Relaxed surfaces of NTi2C (Pmma)

Miller indices refer to the conventional cell with roughly a = 4.3 Å, b = 4.3 Å, c = 17.1 Å. A slab's termination, or an adsorbate's site, needn't be the most stable one. Unless it was free, the lattice is the bulk crystal's, which may come from another functional.

A (001) slab (8 C, 8 N and 16 Ti atoms), relaxed in RPBE:
32
Lattice="4.3106 0 0 0 4.3118 0 0 0 29.881" pbc="T T F"
N 3.233 0 7.329
N 1.078 2.156 7.338
Ti 1.078 0 7.491
Ti 3.233 2.156 7.485
C 1.078 0 9.503
C 3.233 2.156 9.493
Ti 3.233 0 9.559
Ti 1.078 2.156 9.571
Ti 1.078 0 11.667
C 3.233 0 11.712
N 1.078 2.156 11.707
Ti 3.233 2.156 11.69
Ti 3.233 0 13.817
N 1.078 0 13.858
Ti 1.078 2.156 13.862
C 3.233 2.156 13.87
N 3.233 0 16.023
C 1.078 2.156 16.01
Ti 3.233 2.156 16.019
Ti 1.078 0 16.064
C 1.078 0 18.169
Ti 3.233 0 18.213
Ti 1.078 2.156 18.191
N 3.233 2.156 18.173
Ti 1.078 0 20.322
Ti 3.233 2.156 20.31
C 3.233 0 20.378
C 1.078 2.156 20.388
Ti 3.233 0 22.39
Ti 1.078 2.156 22.396
N 3.233 2.156 22.543
N 1.078 0 22.552

A (001) slab with H added as an adsorbate (16 C, 1 H, 16 N and 32 Ti atoms), relaxed in RPBE with the first 32 atoms held:
65
Lattice="4.3106 4.3118 0 -4.3106 4.3118 0 0 0 29.881" pbc="T T F"
N 1.078 2.156 6.088
N -1.078 4.312 6.079
N 3.233 4.312 6.079
N 1.078 6.468 6.088
Ti -1.078 2.156 6.235
Ti -3.233 4.312 6.241
Ti 1.078 4.312 6.241
Ti -1.078 6.468 6.235
C -1.078 2.156 8.243
C -1.078 6.468 8.243
Ti 1.078 2.156 8.321
C -3.233 4.312 8.253
Ti -1.078 4.312 8.309
C 1.078 4.312 8.253
Ti 3.233 4.312 8.309
Ti 1.078 6.468 8.321
Ti -1.078 2.156 10.44
Ti -3.233 4.312 10.417
Ti 1.078 4.312 10.417
Ti -1.078 6.468 10.44
N 1.078 2.156 10.457
C -1.078 4.312 10.462
C 3.233 4.312 10.462
N 1.078 6.468 10.457
C -1.078 2.156 12.62
Ti 1.078 2.156 12.612
N -3.233 4.312 12.608
Ti -1.078 4.312 12.567
N 1.078 4.312 12.608
Ti 3.233 4.312 12.567
C -1.078 6.468 12.62
Ti 1.078 6.468 12.612
Ti -1.078 2.156 14.763
C 1.078 2.155 14.756
Ti -3.233 4.312 14.81
N -1.078 4.312 14.769
Ti 1.078 4.312 14.809
N 3.233 4.312 14.769
Ti -1.078 6.468 14.763
C 1.078 6.469 14.756
N -1.078 2.156 16.916
Ti 1.078 2.167 16.932
C -3.233 4.312 16.926
C 1.078 4.312 16.908
N -1.078 6.468 16.916
Ti 1.078 6.457 16.932
Ti -1.066 4.312 16.955
Ti 3.221 4.312 16.955
Ti -3.233 4.312 18.997
C 1.078 2.146 19.133
Ti -1.078 2.156 19.054
C -1.086 4.312 19.122
Ti 1.078 4.312 19.055
C 3.241 4.312 19.122
Ti -1.078 6.468 19.054
C 1.078 6.478 19.133
Ti 1.078 2.215 21.14
Ti -1.019 4.312 21.135
Ti 3.175 4.312 21.135
Ti 1.078 6.409 21.14
N -1.078 2.156 21.316
N 1.078 4.312 21.3
N -1.078 6.468 21.316
N -3.233 4.312 21.599
H -3.233 4.312 22.636

A (001) slab with H added as an adsorbate (16 C, 1 H, 16 N and 32 Ti atoms), relaxed in RPBE with the first 32 atoms held:
65
Lattice="4.3106 4.3118 0 -4.3106 4.3118 0 0 0 29.881" pbc="T T F"
N 1.078 2.156 6.088
N -1.078 4.312 6.079
N 3.233 4.312 6.079
N 1.078 6.468 6.088
Ti -1.078 2.156 6.235
Ti -3.233 4.312 6.241
Ti 1.078 4.312 6.241
Ti -1.078 6.468 6.235
C -1.078 2.156 8.243
C -1.078 6.468 8.243
Ti 1.078 2.156 8.321
C -3.233 4.312 8.253
Ti -1.078 4.312 8.309
C 1.078 4.312 8.253
Ti 3.233 4.312 8.309
Ti 1.078 6.468 8.321
Ti -1.078 2.156 10.44
Ti -3.233 4.312 10.417
Ti 1.078 4.312 10.417
Ti -1.078 6.468 10.44
N 1.078 2.156 10.457
C -1.078 4.312 10.462
C 3.233 4.312 10.462
N 1.078 6.468 10.457
C -1.078 2.156 12.62
Ti 1.078 2.156 12.612
N -3.233 4.312 12.608
Ti -1.078 4.312 12.567
N 1.078 4.312 12.608
Ti 3.233 4.312 12.567
C -1.078 6.468 12.62
Ti 1.078 6.468 12.612
Ti -1.077 2.156 14.768
C 1.078 2.155 14.758
Ti -3.234 4.311 14.813
N -1.078 4.311 14.771
Ti 1.079 4.311 14.813
N 3.233 4.311 14.772
Ti -1.078 6.467 14.768
C 1.078 6.467 14.758
N -1.077 2.153 16.928
Ti 1.078 2.155 16.945
C -3.234 4.311 16.923
C 1.079 4.311 16.923
N -1.077 6.468 16.927
Ti 1.078 6.467 16.945
Ti -1.077 4.311 16.955
Ti 3.233 4.311 16.969
Ti -1.078 2.176 19.079
C 1.078 2.155 19.147
Ti -3.214 4.31 19.087
C -1.078 4.311 19.116
Ti 1.059 4.31 19.087
C 3.233 4.31 19.118
Ti -1.078 6.445 19.079
C 1.078 6.466 19.147
Ti 3.233 4.31 21.13
Ti 1.078 2.155 21.166
Ti 1.078 6.466 21.166
N -1.077 2.134 21.271
N -3.255 4.31 21.286
Ti -1.078 4.31 21.32
N 1.101 4.31 21.285
N -1.077 6.487 21.27
H -1.075 4.312 23.099
